Relaxed surfaces of MoSe2WS2 (P-6m2)

Miller indices refer to the conventional cell with roughly a = 3.2 Å, c = 12.8 Å. A slab's termination, or an adsorbate's site, needn't be the most stable one. Unless it was free, the lattice is the bulk crystal's, which may come from another functional.

A (0001) slab (1 Mo, 2 S, 2 Se and 1 W atoms), relaxed in r2SCAN+rVV10 with the first 2 atoms held:
6
Lattice="3.2342 0 0 -1.6171 2.8009 0 0 0 24.381" pbc="T T F"
S 1.617 0.934 10.453
Se 0 1.867 13.648
S 1.617 0.934 7.37
W 0 1.867 8.912
Mo 0 0 15.33
Se 0 1.867 17.011

A (11-28) slab (20 Mo, 40 S, 40 Se and 20 W atoms), relaxed in r2SCAN+rVV10:
120
Lattice="11.2035 0 0 0 18.2241 0 0 0 26.239" pbc="T T F"
Se 2.098 0.913 6.805
Se 7.68 0.575 7.159
Se 10.276 16.011 7.228
S 9.507 9.266 7.341
S 0.981 6.683 7.435
Se 4.657 16.797 7.391
S 6.3 6.819 7.589
S 3.983 9.866 7.729
Mo 0.227 18.077 7.73
W 2.087 8.644 7.91
Se 1.85 14.863 8.366
Se 7.464 14.919 8.372
Mo 2.338 17.236 8.541
Mo 8.442 17.216 8.549
S 9.291 5.793 8.607
W 10.498 7.904 8.635
S 3.656 5.617 8.721
W 4.567 7.823 8.775
Se 4.643 0.162 9.098
Se 10.253 13.647 9.626
Se 4.683 13.74 9.574
Mo 5.656 16.05 9.668
Mo 11.182 15.978 9.713
Se 10.278 0.229 9.812
S 0.892 4.532 9.812
S 6.521 4.553 9.784
W 7.381 6.806 9.772
S 6.425 8.97 9.8
W 1.844 6.734 9.873
S 0.964 9.058 9.872
S 9.309 7.921 10.766
Se 1.889 12.53 10.757
Se 7.458 12.516 10.762
Mo 2.803 14.9 10.76
Mo 8.398 14.869 10.785
Se 7.47 17.277 10.844
S 3.703 3.392 10.91
S 9.315 3.435 10.882
W 4.658 5.597 10.924
W 10.254 5.655 10.878
Se 1.833 17.276 10.904
S 3.725 7.819 10.982
Se 4.666 11.321 11.92
Se 10.264 11.321 11.925
S 0.896 2.293 12.008
S 6.515 2.286 12.012
W 1.844 4.499 12.023
W 7.456 4.503 12.004
S 6.527 6.711 12.007
Mo 5.576 13.682 11.953
Mo 11.192 13.662 11.964
Se 10.248 15.987 12.04
Se 4.676 16.051 11.967
S 0.878 6.71 12.057
S 9.313 1.143 13.146
S 3.713 1.165 13.101
W 4.647 3.372 13.12
W 10.239 3.372 13.12
S 3.713 5.58 13.138
S 9.313 5.602 13.093
Se 1.886 10.135 13.116
Se 7.459 10.134 13.099
Mo 2.803 12.484 13.12
Mo 8.385 12.484 13.12
Se 1.886 14.834 13.123
Se 7.459 14.835 13.14
S 0.878 0.035 14.182
S 6.527 0.034 14.232
W 1.844 2.246 14.216
W 7.456 2.242 14.235
S 0.896 4.452 14.231
S 6.515 4.459 14.227
Se 10.248 8.982 14.199
Se 4.676 8.918 14.272
Mo 5.576 11.287 14.286
Mo 11.192 11.307 14.275
Se 4.666 13.648 14.319
Se 10.264 13.648 14.314
W 4.658 1.148 15.316
S 3.703 3.353 15.329
Se 1.833 7.693 15.335
S 3.725 17.15 15.257
W 10.254 1.09 15.361
S 9.315 3.309 15.357
Se 7.47 7.692 15.395
Mo 2.803 10.069 15.479
Mo 8.398 10.1 15.454
Se 1.889 12.439 15.482
Se 7.458 12.453 15.477
S 9.309 17.048 15.473
W 1.844 0.011 16.366
S 0.892 2.213 16.427
Se 10.278 6.516 16.427
S 0.964 15.911 16.367
S 6.425 15.999 16.439
S 6.521 2.192 16.455
Mo 11.182 8.991 16.526
W 7.381 18.163 16.467
Mo 5.656 8.919 16.571
Se 10.253 11.322 16.613
Se 4.683 11.229 16.665
Se 4.643 6.583 17.141
S 3.656 1.128 17.518
W 4.567 17.146 17.464
S 9.291 0.952 17.632
W 10.498 17.065 17.604
Mo 2.338 7.733 17.698
Mo 8.442 7.753 17.69
Se 7.464 10.05 17.867
Se 1.85 10.106 17.873
W 2.087 16.325 18.329
Mo 0.227 6.892 18.509
S 3.983 15.103 18.51
S 6.3 18.15 18.65
S 0.981 0.062 18.804
Se 4.657 8.172 18.848
S 9.507 15.703 18.898
Se 10.276 8.958 19.011
Se 7.68 6.169 19.08
Se 2.098 5.831 19.434

A (10-15) slab (6 Mo, 12 S, 12 Se and 6 W atoms), relaxed in r2SCAN+rVV10 with the first 12 atoms held:
36
Lattice="3.2342 0 0 1.6171 18.9969 0 0 0 25.0235" pbc="T T F"
S 1.617 16.786 11.155
Se 1.617 6.849 11.367
S 1.617 1.937 11.535
W 3.234 18.516 11.661
Mo 3.234 8.673 11.976
Se 3.234 11.186 11.954
S 3.234 14.721 13.047
Se 3.234 4.784 13.26
S 1.617 18.869 13.428
W 1.617 16.451 13.553
Se 1.617 9.121 13.846
Mo 1.617 6.608 13.869
S 1.617 5.069 6.578
Se 3.234 14.814 6.885
S 3.234 1.823 7.343
Se 1.617 11.231 7.495
W 1.617 3.484 7.98
Mo 3.234 12.976 8.264
S 3.234 18.786 9.274
Se 3.234 9.001 9.456
S 3.234 3.98 9.678
W 3.234 1.508 9.798
Mo 1.617 10.83 10.066
Se 1.617 13.424 10.099
S 1.617 12.683 14.866
Se 1.617 2.559 15.06
S 3.234 16.861 15.31
W 3.234 14.466 15.434
Mo 3.234 4.439 15.772
Se 3.234 6.971 15.771
W 1.617 12.513 17.117
S 1.617 14.833 17.234
Mo 1.617 2.352 17.412
Se 1.617 4.774 17.718
S 3.234 10.951 17.707
Se 3.234 0.604 17.901

A (10-13) slab (10 Mo, 20 S, 20 Se and 10 W atoms), relaxed in r2SCAN+rVV10 with the first 20 atoms held:
60
Lattice="6.4683 0 0 1.6171 15.3415 0 0 0 26.4571" pbc="T T F"
S 3.234 2.569 12.057
S 6.468 2.569 12.057
Se 3.234 10.101 12.524
Se 6.468 10.101 12.524
S 3.234 13.797 12.712
S 6.468 13.797 12.712
W 3.234 0.256 12.775
W 6.468 0.256 12.775
Se 1.617 5.753 13.026
Se 4.851 5.753 13.026
Mo 3.234 7.671 13.165
Mo 6.468 7.671 13.165
S 1.617 1.035 14.4
S 4.851 1.035 14.4
Se 1.617 8.567 14.867
Se 4.851 8.567 14.867
S 1.617 12.263 15.055
S 4.851 12.263 15.055
W 3.234 14.064 15.118
W 6.468 14.064 15.118
S 1.617 4.209 6.668
Se 1.617 12.14 6.826
Se 4.851 11.995 6.989
S 4.851 1.559 7.988
S 1.617 1.276 8.117
W 3.019 3.17 8.24
W 6.684 3.17 8.24
Se 1.617 8.918 8.237
Se 4.851 9.108 8.239
Mo 3.039 10.941 8.422
Mo 6.663 10.941 8.422
S 4.851 4.082 9.593
S 1.617 4.065 9.903
Se 4.852 11.726 10.078
Se 1.616 11.791 10.255
W 4.851 1.769 10.447
S 4.879 15.296 10.395
S 8.057 15.298 10.395
W 1.618 1.734 10.471
Se 3.238 7.364 10.639
Se 6.464 7.364 10.638
Mo 1.617 9.279 10.787
Mo 4.851 9.275 10.797
Se 3.203 4.115 15.372
Se 6.498 4.117 15.375
Mo 1.617 6.123 15.537
Mo 4.851 6.094 15.546
S 1.606 14.885 16.729
S 4.862 14.885 16.729
Se 3.242 6.991 17.328
Se 6.46 6.998 17.325
S 3.234 10.824 17.323
W 1.687 12.605 17.399
W 4.781 12.606 17.399
Mo 3.021 4.63 17.711
Mo 6.679 4.636 17.714
Se 4.852 3.104 18.322
S 6.468 11.649 18.657
S 3.234 13.419 18.981
Se 1.616 3.907 19.55
